Relaxed structures from a DFT study of gaseous ZrOI; name: iodooxozirconium

They can include metastable forms and fragments. An ion may have rearranged or come apart. Learned potentials proposed many of the starting structures.

The neutral form of ZrOI (1 I, 1 O and 1 Zr atoms, doublet), relaxed in ωB97X-D3(BJ):
3
pbc="F F F"
Zr 0.086 -0.627 0.582
O 1.652 0.064 0.416
I -1.738 0.563 -0.998

The cation of ZrOI (1 I, 1 O and 1 Zr atoms, charge +1, singlet), relaxed in ωB97X-D3(BJ):
3
pbc="F F F"
Zr 0.053 -0.614 0.616
O 1.574 0.068 0.383
I -1.627 0.546 -0.999

The anion of ZrOI (1 I, 1 O and 1 Zr atoms, charge -1, singlet), relaxed in ωB97X-D3(BJ):
3
pbc="F F F"
Zr 0.088 -0.608 0.62
O 1.705 0.035 0.452
I -1.792 0.573 -1.072
